Relaxed structures from a DFT study of these cases:
- the reaction Zn* + 2 Hacac(g) → Zn vacancy holding 2 H + Zn(acac)2(g) at a top Zn atom (originally bonded to 3 O) on bare wurtzite ZnO(10-10)
- a top Zn atom (originally bonded to 3 O) carrying 2 acac (the surface has 2 H on its O atoms) on bare wurtzite ZnO(10-10)
- a top Zn atom (originally bonded to 3 O) carrying 1 acac (the surface has 1 H on its O atoms) on bare wurtzite ZnO(10-10)
- the reaction Zn(acac)* + Hacac(g) → Zn(acac)2* + H* (on O) at a top Zn atom (originally bonded to 3 O) on bare wurtzite ZnO(10-10)
- the etch reaction ZnO(s) + 2 Hacac(g) → Zn(acac)2(g) + H2O(g) of bulk ZnO (P63mc)
- the reaction Zn(acac)2* + 2 H* (on O) → Zn vacancy holding 2 H + Zn(acac)2(g) at a top Zn atom (originally bonded to 3 O) on bare wurtzite ZnO(10-10)

They can include metastable forms and reference structures, such as a clean host or a free molecule. Learned potentials proposed many of the starting structures, and made any amorphous part.

A slab (C10H16O68Zn64), relaxed in r2SCAN+rVV10 with the first 64 atoms held:
158
Lattice="12.232 0 0 -5.4269 10.9622 0 0 0 30" pbc="T T F"
O 2.527 0.332 6
O 8.643 0.332 6
O 4.228 3.072 6
O 10.344 3.072 6
O -0.187 5.813 6
O 5.929 5.813 6
O 1.514 8.554 6
O 7.63 8.554 6
Zn 0.992 1.289 6.344
Zn 7.108 1.289 6.344
Zn 2.693 4.03 6.344
Zn 8.809 4.03 6.344
Zn -1.722 6.77 6.344
Zn 4.394 6.77 6.344
Zn -0.02 9.511 6.344
Zn 6.096 9.511 6.344
Zn 3.892 1.382 6.815
Zn 10.008 1.382 6.815
Zn -0.522 4.123 6.815
Zn 5.593 4.123 6.815
Zn 1.179 6.863 6.815
Zn 7.295 6.863 6.815
Zn -3.236 9.604 6.815
Zn 2.88 9.604 6.815
O 5.562 0.35 6.964
O 11.678 0.35 6.964
O 1.147 3.091 6.964
O 7.263 3.091 6.964
O 2.848 5.832 6.964
O 8.964 5.832 6.964
O -1.566 8.572 6.964
O 4.55 8.572 6.964
O 3.349 1.715 8.765
O 9.465 1.715 8.765
O -1.066 4.455 8.765
O 5.05 4.455 8.765
O 0.635 7.196 8.765
O 6.751 7.196 8.765
O -3.779 9.936 8.765
O 2.336 9.936 8.765
Zn 6.102 0.01 8.878
Zn 12.218 0.01 8.878
Zn 1.687 2.75 8.878
Zn 7.803 2.75 8.878
Zn 3.389 5.491 8.878
Zn 9.505 5.491 8.878
Zn -1.026 8.231 8.878
Zn 5.09 8.231 8.878
Zn 3.021 0.02 9.675
Zn 9.136 0.02 9.675
Zn 4.722 2.76 9.675
Zn 10.838 2.76 9.675
Zn 0.307 5.501 9.675
Zn 6.423 5.501 9.675
Zn 2.008 8.242 9.675
Zn 8.124 8.242 9.675
O 0.285 1.722 9.758
O 6.401 1.722 9.758
O 1.986 4.463 9.758
O 8.102 4.463 9.758
O -2.428 7.203 9.758
O 3.688 7.203 9.758
O -0.727 9.944 9.758
O 5.389 9.944 9.758
O 2.49 0.339 11.547
O 7.605 8.582 11.547
O 8.594 0.358 11.559
Zn 0.824 1.384 11.639
Zn 6.916 1.415 11.646
O 4.234 3.093 11.58
O 10.298 3.091 11.556
Zn 2.557 4.122 11.633
Zn 8.603 4.117 11.638
O -0.21 5.845 11.564
O 5.893 5.786 11.575
Zn -1.896 6.869 11.615
Zn 4.245 6.859 11.639
O 1.481 8.559 11.561
Zn -0.182 9.615 11.603
Zn 5.923 9.604 11.641
Zn 10.001 1.38 12.443
Zn -0.523 4.117 12.412
Zn 1.215 6.843 12.433
Zn 7.296 6.862 12.426
Zn 2.87 9.611 12.433
Zn 3.887 1.367 12.459
O 1.143 3.103 12.521
O 8.975 5.824 12.525
O -1.583 8.59 12.498
O 4.522 8.574 12.546
Zn -3.276 9.632 12.514
O 5.564 0.314 12.556
O 11.669 0.345 12.552
O 7.254 3.085 12.583
Zn 5.579 4.12 12.6
O 2.87 5.817 12.583
O 3.361 1.677 14.29
O -1.071 4.473 14.332
O 6.765 7.215 14.257
Zn -1.052 8.297 14.318
Zn 6.091 0.103 14.447
O 9.435 1.734 14.351
Zn 1.729 2.752 14.437
Zn 9.431 5.41 14.41
O 0.609 7.247 14.358
O -3.722 9.903 14.401
O 2.289 9.937 14.363
Zn 7.729 2.78 14.546
O 5.122 4.426 14.545
Zn 3.458 5.46 14.522
Zn 5.109 8.22 14.476
Zn -5.406 10.944 14.484
Zn -1.219 2.648 14.921
Zn 0.489 5.408 14.908
Zn 2.223 8.114 14.932
Zn 3.866 10.885 14.935
Zn 6.611 5.546 15.227
O -2.409 7.194 15.172
O 0.33 1.712 15.256
Zn 4.763 2.642 15.337
O 2.013 4.455 15.296
O 3.742 7.175 15.345
Zn 8.076 8.267 15.301
O 5.407 9.932 15.303
O 6.41 1.696 15.369
O 8.131 4.45 15.37
O -0.808 9.97 15.365
Zn 2.902 0.19 15.475
H -2.261 7.292 16.155
H -0.677 9.696 16.286
O 7.453 7.116 16.799
O 3.712 1.795 16.882
O -3.594 10.659 17.048
H 3.087 4.4 17.376
O -1.985 8.173 17.46
H 6.118 10.766 17.588
C 2.961 2.339 17.771
C 1.287 0.494 17.877
C 7.469 7.093 18.086
C 3.334 3.722 18.203
H 5.381 6.689 18.243
C 1.824 1.724 18.295
C 12.206 0.032 18.431
H 4.41 3.772 18.382
H 6.434 5.287 18.425
C -2.574 8.28 18.563
C 6.317 6.343 18.689
C 8.416 7.682 18.912
H 1.257 2.284 19.026
H 6.933 10.055 18.969
H 11.743 0.762 19.093
H 2.797 4.045 19.093
H -1.976 10.162 19.314
H -0.82 8.874 19.635
C -1.884 9.113 19.613
H 6.272 6.426 19.773
H 8.173 7.69 19.967
H -2.314 8.997 20.606

A slab (C10H16O68Zn64), relaxed in r2SCAN+rVV10 with the first 64 atoms held:
158
Lattice="12.232 0 0 -5.4269 10.9622 0 0 0 30" pbc="T T F"
O 2.527 0.332 6
O 8.643 0.332 6
O 4.228 3.072 6
O 10.344 3.072 6
O -0.187 5.813 6
O 5.929 5.813 6
O 1.514 8.554 6
O 7.63 8.554 6
Zn 0.992 1.289 6.344
Zn 7.108 1.289 6.344
Zn 2.693 4.03 6.344
Zn 8.809 4.03 6.344
Zn -1.722 6.77 6.344
Zn 4.394 6.77 6.344
Zn -0.02 9.511 6.344
Zn 6.096 9.511 6.344
Zn 3.892 1.382 6.815
Zn 10.008 1.382 6.815
Zn -0.522 4.123 6.815
Zn 5.593 4.123 6.815
Zn 1.179 6.863 6.815
Zn 7.295 6.863 6.815
Zn -3.236 9.604 6.815
Zn 2.88 9.604 6.815
O 5.562 0.35 6.964
O 11.678 0.35 6.964
O 1.147 3.091 6.964
O 7.263 3.091 6.964
O 2.848 5.832 6.964
O 8.964 5.832 6.964
O -1.566 8.572 6.964
O 4.55 8.572 6.964
O 3.349 1.715 8.765
O 9.465 1.715 8.765
O -1.066 4.455 8.765
O 5.05 4.455 8.765
O 0.635 7.196 8.765
O 6.751 7.196 8.765
O -3.779 9.936 8.765
O 2.336 9.936 8.765
Zn 6.102 0.01 8.878
Zn 12.218 0.01 8.878
Zn 1.687 2.75 8.878
Zn 7.803 2.75 8.878
Zn 3.389 5.491 8.878
Zn 9.505 5.491 8.878
Zn -1.026 8.231 8.878
Zn 5.09 8.231 8.878
Zn 3.021 0.02 9.675
Zn 9.136 0.02 9.675
Zn 4.722 2.76 9.675
Zn 10.838 2.76 9.675
Zn 0.307 5.501 9.675
Zn 6.423 5.501 9.675
Zn 2.008 8.242 9.675
Zn 8.124 8.242 9.675
O 0.285 1.722 9.758
O 6.401 1.722 9.758
O 1.986 4.463 9.758
O 8.102 4.463 9.758
O -2.428 7.203 9.758
O 3.688 7.203 9.758
O -0.727 9.944 9.758
O 5.389 9.944 9.758
O 8.587 0.374 11.545
O 7.601 8.582 11.528
O 2.498 0.338 11.564
Zn 0.815 1.372 11.645
O 4.226 3.1 11.593
O 10.304 3.06 11.567
Zn 2.524 4.112 11.64
Zn 8.636 4.106 11.634
O -0.212 5.811 11.56
O 5.898 5.834 11.566
Zn -1.872 6.87 11.627
Zn 4.21 6.856 11.624
O 1.476 8.577 11.559
Zn -0.199 9.63 11.639
Zn 5.94 9.626 11.619
Zn 6.909 1.415 11.652
Zn -0.525 4.095 12.433
Zn 7.352 6.849 12.361
Zn 1.184 6.859 12.427
Zn 2.852 9.649 12.449
Zn 3.875 1.38 12.47
Zn 9.974 1.356 12.493
Zn 5.604 4.16 12.526
O 2.843 5.816 12.549
O 8.989 5.814 12.534
O -1.558 8.558 12.545
O 4.514 8.593 12.467
Zn -3.254 9.579 12.501
O 11.654 0.344 12.562
O 5.554 0.35 12.578
O 1.147 3.073 12.56
O 7.257 3.099 12.579
O 6.81 7.321 14.225
O -1.124 4.444 14.336
O 0.602 7.206 14.332
Zn 5.019 8.244 14.324
O -3.787 9.829 14.342
O 3.371 1.705 14.401
O 9.425 1.697 14.394
O 5.102 4.539 14.447
O 2.348 9.955 14.358
Zn 6.083 0.036 14.52
Zn 1.687 2.73 14.515
Zn 7.775 2.821 14.528
Zn 3.361 5.467 14.497
Zn 9.404 5.466 14.458
H 7.454 7.986 14.548
Zn -1.052 8.309 14.454
Zn -5.365 10.921 14.456
Zn -1.225 2.626 14.931
Zn 0.42 5.399 14.935
Zn 2.157 8.138 14.919
Zn 4.904 2.701 14.984
Zn -2.333 10.82 14.996
O 3.723 7.199 15.234
O 0.302 1.667 15.297
O 1.964 4.453 15.31
O 8.016 4.535 15.343
Zn 6.473 5.648 15.344
O 5.417 9.876 15.287
Zn 3.764 10.939 15.283
O 6.434 1.724 15.37
O -2.193 7.05 15.391
O -0.715 9.951 15.374
H -2.863 7.489 15.924
O 6.44 6.923 16.959
Zn 5.959 9.258 17.055
H 1.134 9.581 17.138
H 9.248 2.696 17.235
C 8.819 0.058 17.422
H 7.908 0.653 17.401
O -4.363 9.311 17.376
H 7.341 4.439 17.601
H 1.851 7.997 17.636
H -1.252 2.659 17.746
H -1.737 9.231 17.719
C 3.237 9.62 17.698
C 10.039 0.746 17.769
C 1.838 9.076 17.808
C 9.983 2.245 17.909
O 4.185 8.813 17.861
O 11.129 0.172 17.962
C 7.15 6.513 17.958
C -3.699 8.567 18.162
C 6.941 5.093 18.386
H 5.87 4.899 18.475
C 8.132 7.283 18.579
C -2.376 9.117 18.604
H 1.472 9.241 18.827
H 9.677 2.498 18.928
H -2.519 10.115 19.021
H 7.439 4.864 19.327
H 8.721 6.803 19.347
H -1.875 8.475 19.326

A slab (C10H16O68Zn64), relaxed in r2SCAN+rVV10 with the first 64 atoms held:
158
Lattice="12.232 0 0 -5.4269 10.9622 0 0 0 30" pbc="T T F"
O 2.527 0.332 6
O 8.643 0.332 6
O 4.228 3.072 6
O 10.344 3.072 6
O -0.187 5.813 6
O 5.929 5.813 6
O 1.514 8.554 6
O 7.63 8.554 6
Zn 0.992 1.289 6.344
Zn 7.108 1.289 6.344
Zn 2.693 4.03 6.344
Zn 8.809 4.03 6.344
Zn -1.722 6.77 6.344
Zn 4.394 6.77 6.344
Zn -0.02 9.511 6.344
Zn 6.096 9.511 6.344
Zn 3.892 1.382 6.815
Zn 10.008 1.382 6.815
Zn -0.522 4.123 6.815
Zn 5.593 4.123 6.815
Zn 1.179 6.863 6.815
Zn 7.295 6.863 6.815
Zn -3.236 9.604 6.815
Zn 2.88 9.604 6.815
O 5.562 0.35 6.964
O 11.678 0.35 6.964
O 1.147 3.091 6.964
O 7.263 3.091 6.964
O 2.848 5.832 6.964
O 8.964 5.832 6.964
O -1.566 8.572 6.964
O 4.55 8.572 6.964
O 3.349 1.715 8.765
O 9.465 1.715 8.765
O -1.066 4.455 8.765
O 5.05 4.455 8.765
O 0.635 7.196 8.765
O 6.751 7.196 8.765
O -3.779 9.936 8.765
O 2.336 9.936 8.765
Zn 6.102 0.01 8.878
Zn 12.218 0.01 8.878
Zn 1.687 2.75 8.878
Zn 7.803 2.75 8.878
Zn 3.389 5.491 8.878
Zn 9.505 5.491 8.878
Zn -1.026 8.231 8.878
Zn 5.09 8.231 8.878
Zn 3.021 0.02 9.675
Zn 9.136 0.02 9.675
Zn 4.722 2.76 9.675
Zn 10.838 2.76 9.675
Zn 0.307 5.501 9.675
Zn 6.423 5.501 9.675
Zn 2.008 8.242 9.675
Zn 8.124 8.242 9.675
O 0.285 1.722 9.758
O 6.401 1.722 9.758
O 1.986 4.463 9.758
O 8.102 4.463 9.758
O -2.428 7.203 9.758
O 3.688 7.203 9.758
O -0.727 9.944 9.758
O 5.389 9.944 9.758
O 2.497 0.338 11.544
O 8.59 0.343 11.549
O 7.606 8.598 11.542
Zn 0.845 1.375 11.62
Zn 6.906 1.394 11.639
O 4.218 3.091 11.587
O 10.299 3.1 11.567
Zn 2.545 4.121 11.638
Zn 8.599 4.136 11.637
O -0.199 5.833 11.557
O 5.905 5.829 11.577
Zn -1.879 6.876 11.61
Zn 4.228 6.864 11.65
O 1.481 8.551 11.56
Zn -0.193 9.61 11.633
Zn 5.923 9.597 11.632
Zn 9.976 1.378 12.41
Zn -0.521 4.131 12.413
Zn 2.859 9.602 12.444
O 5.57 0.324 12.549
O 11.658 0.373 12.536
Zn 3.896 1.343 12.47
O 7.241 3.084 12.537
Zn 5.584 4.151 12.549
O 8.967 5.845 12.499
Zn 1.204 6.848 12.454
Zn 7.295 6.906 12.477
O -1.563 8.549 12.528
Zn -3.226 9.601 12.505
O 1.126 3.08 12.562
O 2.864 5.803 12.603
O 4.533 8.578 12.562
O 3.328 1.659 14.315
O 9.417 1.666 14.335
O -1.041 4.522 14.345
O 6.808 7.26 14.328
O -3.75 9.942 14.338
Zn 1.777 2.774 14.415
Zn 9.438 5.515 14.379
O 0.598 7.202 14.355
Zn -1.052 8.32 14.43
O 2.293 9.943 14.351
Zn 6.798 10.855 14.363
Zn 6.009 0.019 14.523
Zn 7.696 2.733 14.475
O 5.138 4.47 14.501
Zn 5.104 8.188 14.494
Zn 3.449 5.476 14.561
Zn 10.779 2.793 14.906
Zn 0.53 5.415 14.984
Zn 2.147 8.145 14.97
Zn 3.859 10.823 14.954
Zn 4.79 2.629 15.083
O 8.213 4.38 15.241
O 6.38 1.698 15.348
O 0.188 1.761 15.294
Zn 6.665 5.511 15.253
O -2.478 7.235 15.263
O 3.692 7.206 15.348
O -0.741 9.918 15.338
O 5.432 9.929 15.324
O 2.029 4.411 15.368
Zn 8.058 8.299 15.468
Zn -2.374 10.874 15.466
H 0.356 1.569 16.236
H -2.314 7.033 16.242
O 7.329 6.632 16.842
O -3.76 9.729 16.918
O 3.109 1.258 16.955
H 5.93 9.253 17.512
H 2.264 3.646 17.683
O -1.981 6.809 17.705
C 2.228 1.535 17.821
C -4.503 10.334 17.762
H 5.957 4.526 17.874
C 7.281 6.171 18.043
H 5.143 6.084 18.055
C 1.146 0.7 18.178
C 6.574 9.576 18.335
C 5.991 5.487 18.404
C 2.357 2.885 18.467
C -2.559 6.576 18.786
H 6.957 8.684 18.837
H 0.48 1.076 18.943
H 3.361 2.977 18.887
C 8.3 6.245 18.981
H 5.995 10.171 19.038
H 1.618 3.06 19.246
H 5.897 5.283 19.469
H -0.739 6.133 19.819
H 8.039 5.918 19.979
C -1.691 6.623 20.024
H -1.469 7.672 20.24
H -2.161 6.181 20.9

A slab (C10H16O68Zn64), relaxed in r2SCAN+rVV10 with the first 64 atoms held:
158
Lattice="12.232 0 0 -5.4269 10.9622 0 0 0 30" pbc="T T F"
O 2.527 0.332 6
O 8.643 0.332 6
O 4.228 3.072 6
O 10.344 3.072 6
O -0.187 5.813 6
O 5.929 5.813 6
O 1.514 8.554 6
O 7.63 8.554 6
Zn 0.992 1.289 6.344
Zn 7.108 1.289 6.344
Zn 2.693 4.03 6.344
Zn 8.809 4.03 6.344
Zn -1.722 6.77 6.344
Zn 4.394 6.77 6.344
Zn -0.02 9.511 6.344
Zn 6.096 9.511 6.344
Zn 3.892 1.382 6.815
Zn 10.008 1.382 6.815
Zn -0.522 4.123 6.815
Zn 5.593 4.123 6.815
Zn 1.179 6.863 6.815
Zn 7.295 6.863 6.815
Zn -3.236 9.604 6.815
Zn 2.88 9.604 6.815
O 5.562 0.35 6.964
O 11.678 0.35 6.964
O 1.147 3.091 6.964
O 7.263 3.091 6.964
O 2.848 5.832 6.964
O 8.964 5.832 6.964
O -1.566 8.572 6.964
O 4.55 8.572 6.964
O 3.349 1.715 8.765
O 9.465 1.715 8.765
O -1.066 4.455 8.765
O 5.05 4.455 8.765
O 0.635 7.196 8.765
O 6.751 7.196 8.765
O -3.779 9.936 8.765
O 2.336 9.936 8.765
Zn 6.102 0.01 8.878
Zn 12.218 0.01 8.878
Zn 1.687 2.75 8.878
Zn 7.803 2.75 8.878
Zn 3.389 5.491 8.878
Zn 9.505 5.491 8.878
Zn -1.026 8.231 8.878
Zn 5.09 8.231 8.878
Zn 3.021 0.02 9.675
Zn 9.136 0.02 9.675
Zn 4.722 2.76 9.675
Zn 10.838 2.76 9.675
Zn 0.307 5.501 9.675
Zn 6.423 5.501 9.675
Zn 2.008 8.242 9.675
Zn 8.124 8.242 9.675
O 0.285 1.722 9.758
O 6.401 1.722 9.758
O 1.986 4.463 9.758
O 8.102 4.463 9.758
O -2.428 7.203 9.758
O 3.688 7.203 9.758
O -0.727 9.944 9.758
O 5.389 9.944 9.758
O 2.492 0.309 11.572
O 8.616 0.37 11.559
Zn 0.848 1.381 11.644
Zn 6.927 1.404 11.626
O 4.196 3.074 11.559
O 10.318 3.094 11.557
Zn 2.525 4.112 11.645
Zn 8.644 4.117 11.611
O -0.207 5.826 11.559
O 5.885 5.8 11.57
Zn -1.86 6.889 11.616
Zn 4.209 6.868 11.627
O 1.469 8.562 11.555
O 7.616 8.605 11.564
Zn 5.925 9.62 11.643
Zn -0.218 9.618 11.652
Zn 7.379 6.866 12.314
Zn 10.029 1.38 12.431
Zn -0.516 4.122 12.439
Zn 1.196 6.853 12.449
Zn 2.855 9.615 12.422
O 5.581 0.353 12.523
Zn 3.886 1.355 12.487
O 7.257 3.121 12.529
Zn 5.537 4.093 12.545
O 8.984 5.813 12.526
O -1.582 8.554 12.544
O 4.526 8.579 12.532
O 11.682 0.352 12.566
O 1.132 3.089 12.57
O 2.86 5.808 12.577
Zn -3.243 9.609 12.603
H 5.747 6.313 13.63
O 6.396 6.865 14.101
O 3.352 1.693 14.321
O 9.436 1.804 14.339
O 0.584 7.192 14.339
O 2.324 9.957 14.334
Zn 7.698 2.744 14.39
O -1.13 4.494 14.353
Zn -2.733 5.654 14.405
Zn 6.051 0.062 14.477
Zn 1.727 2.725 14.516
O 5.092 4.39 14.457
Zn 3.406 5.431 14.531
Zn -1.105 8.271 14.49
Zn 5.008 8.312 14.495
O -3.769 9.878 14.474
Zn -5.381 10.957 14.496
Zn -1.185 2.665 14.906
Zn 0.465 5.391 14.944
Zn 2.123 8.15 14.934
Zn 3.837 10.953 14.912
O -0.692 9.937 15.245
O 0.31 1.705 15.327
O 6.455 1.727 15.343
Zn 4.766 2.629 15.336
O 3.671 7.187 15.29
O 5.375 9.986 15.282
Zn 3.137 0.036 15.385
O 1.986 4.441 15.36
O 8.093 4.515 15.372
O -2.435 7.205 15.397
Zn 6.367 5.534 15.604
Zn -3.791 8.452 15.828
H 8.422 4.315 16.256
O 6.971 7.376 16.755
O 3.888 1.448 16.91
O -2.954 9.909 17.069
O 5.46 4.935 17.205
H 6.044 9.852 17.288
H 6.489 1.616 17.677
H 2.864 4.958 17.697
C 6.186 7.801 17.701
H -1.867 7.623 17.822
C 4.521 0.949 17.899
C 4.806 5.717 17.97
C -2.105 9.708 18.018
C 6.339 9.218 18.135
C 5.178 7.034 18.281
C 5.691 1.72 18.423
H 7.38 9.45 18.358
H 5.456 2.784 18.466
C 3.543 5.149 18.538
C -1.196 10.658 18.473
C -2.11 8.336 18.619
H 3.74 4.18 19.001
H 4.558 7.546 19.002
H -3.114 8.082 18.972
H 5.718 9.448 18.998
H 3.065 5.813 19.255
H -0.563 10.356 19.296
H 6.034 1.361 19.391
H -1.403 8.232 19.438

A slab (C10H16O68Zn64), relaxed in r2SCAN+rVV10 with the first 64 atoms held:
158
Lattice="12.232 0 0 -5.4269 10.9622 0 0 0 30" pbc="T T F"
O 2.527 0.332 6
O 8.643 0.332 6
O 4.228 3.072 6
O 10.344 3.072 6
O -0.187 5.813 6
O 5.929 5.813 6
O 1.514 8.554 6
O 7.63 8.554 6
Zn 0.992 1.289 6.344
Zn 7.108 1.289 6.344
Zn 2.693 4.03 6.344
Zn 8.809 4.03 6.344
Zn -1.722 6.77 6.344
Zn 4.394 6.77 6.344
Zn -0.02 9.511 6.344
Zn 6.096 9.511 6.344
Zn 3.892 1.382 6.815
Zn 10.008 1.382 6.815
Zn -0.522 4.123 6.815
Zn 5.593 4.123 6.815
Zn 1.179 6.863 6.815
Zn 7.295 6.863 6.815
Zn -3.236 9.604 6.815
Zn 2.88 9.604 6.815
O 5.562 0.35 6.964
O 11.678 0.35 6.964
O 1.147 3.091 6.964
O 7.263 3.091 6.964
O 2.848 5.832 6.964
O 8.964 5.832 6.964
O -1.566 8.572 6.964
O 4.55 8.572 6.964
O 3.349 1.715 8.765
O 9.465 1.715 8.765
O -1.066 4.455 8.765
O 5.05 4.455 8.765
O 0.635 7.196 8.765
O 6.751 7.196 8.765
O -3.779 9.936 8.765
O 2.336 9.936 8.765
Zn 6.102 0.01 8.878
Zn 12.218 0.01 8.878
Zn 1.687 2.75 8.878
Zn 7.803 2.75 8.878
Zn 3.389 5.491 8.878
Zn 9.505 5.491 8.878
Zn -1.026 8.231 8.878
Zn 5.09 8.231 8.878
Zn 3.021 0.02 9.675
Zn 9.136 0.02 9.675
Zn 4.722 2.76 9.675
Zn 10.838 2.76 9.675
Zn 0.307 5.501 9.675
Zn 6.423 5.501 9.675
Zn 2.008 8.242 9.675
Zn 8.124 8.242 9.675
O 0.285 1.722 9.758
O 6.401 1.722 9.758
O 1.986 4.463 9.758
O 8.102 4.463 9.758
O -2.428 7.203 9.758
O 3.688 7.203 9.758
O -0.727 9.944 9.758
O 5.389 9.944 9.758
O 7.593 8.575 11.544
O 2.52 0.325 11.583
O 8.622 0.368 11.569
Zn 0.837 1.357 11.643
Zn 6.924 1.381 11.633
O 4.203 3.084 11.568
O 10.322 3.09 11.554
Zn 2.527 4.119 11.628
Zn 8.657 4.124 11.609
O -0.221 5.803 11.566
O 5.895 5.837 11.575
Zn -1.871 6.875 11.619
Zn 4.215 6.875 11.638
O 1.472 8.57 11.56
Zn -0.215 9.618 11.633
Zn 5.923 9.626 11.638
Zn 1.164 6.855 12.437
Zn 7.31 6.871 12.405
Zn 2.869 9.618 12.429
O 5.547 0.342 12.542
Zn 3.882 1.398 12.51
Zn 10.045 1.392 12.475
O 1.176 3.062 12.547
O 7.254 3.109 12.485
Zn -0.496 4.072 12.468
Zn 5.579 4.125 12.483
O 2.834 5.825 12.54
O 8.96 5.837 12.518
O 4.538 8.575 12.546
Zn -3.276 9.582 12.534
O 11.683 0.338 12.563
O -1.57 8.554 12.556
O -1.065 4.423 14.342
O 2.303 9.934 14.347
O 3.386 1.734 14.439
O 9.458 1.782 14.351
Zn 7.757 2.755 14.359
O 5.079 4.471 14.375
Zn 9.517 5.466 14.358
O 0.619 7.209 14.355
O 6.806 7.281 14.359
O -3.815 9.82 14.387
Zn 6.035 0.01 14.475
Zn 1.671 2.74 14.49
Zn 3.364 5.446 14.45
Zn -1.036 8.321 14.458
Zn 5.049 8.325 14.482
Zn 6.823 10.922 14.531
H 7.479 7.924 14.666
Zn 2.198 8.118 14.917
Zn 0.431 5.407 14.997
Zn -2.359 10.854 14.957
Zn 3.816 10.955 14.951
O 6.451 1.702 15.224
O 8.087 4.496 15.219
Zn 6.447 5.539 15.213
O 0.3 1.696 15.295
Zn -1.3 2.677 15.258
Zn 4.854 2.722 15.265
O 1.987 4.451 15.335
O 3.748 7.16 15.26
O 5.34 9.986 15.332
O -2.172 7.03 15.359
O -0.755 9.966 15.378
H -2.833 7.403 15.948
O 10.258 3.415 17.099
Zn 8.331 4.248 17.122
H 0.511 2.531 17.217
O 6.241 5.162 17.217
H 3.898 6.182 17.185
H 5.294 0.383 17.411
C 5.176 4.508 17.521
C 5.134 3.101 17.573
H 3.04 4.71 17.713
C 6.288 2.258 17.784
O 7.476 2.653 17.848
C -1.019 3.892 17.842
C 3.949 5.299 17.829
H -1.43 8.105 17.785
H 4.186 2.66 17.869
O 9.002 5.903 17.906
H 6.958 0.257 18.029
C 6.027 0.815 18.096
C 0.111 2.965 18.143
C -1 5.19 18.342
C -2.043 6.14 18.278
H -0.289 2.124 18.719
H 0.898 3.453 18.714
C -1.745 7.555 18.68
H -0.099 5.494 18.857
H 4.036 5.641 18.866
H 5.635 0.735 19.115
H -2.643 8.03 19.069
H -0.935 7.615 19.405
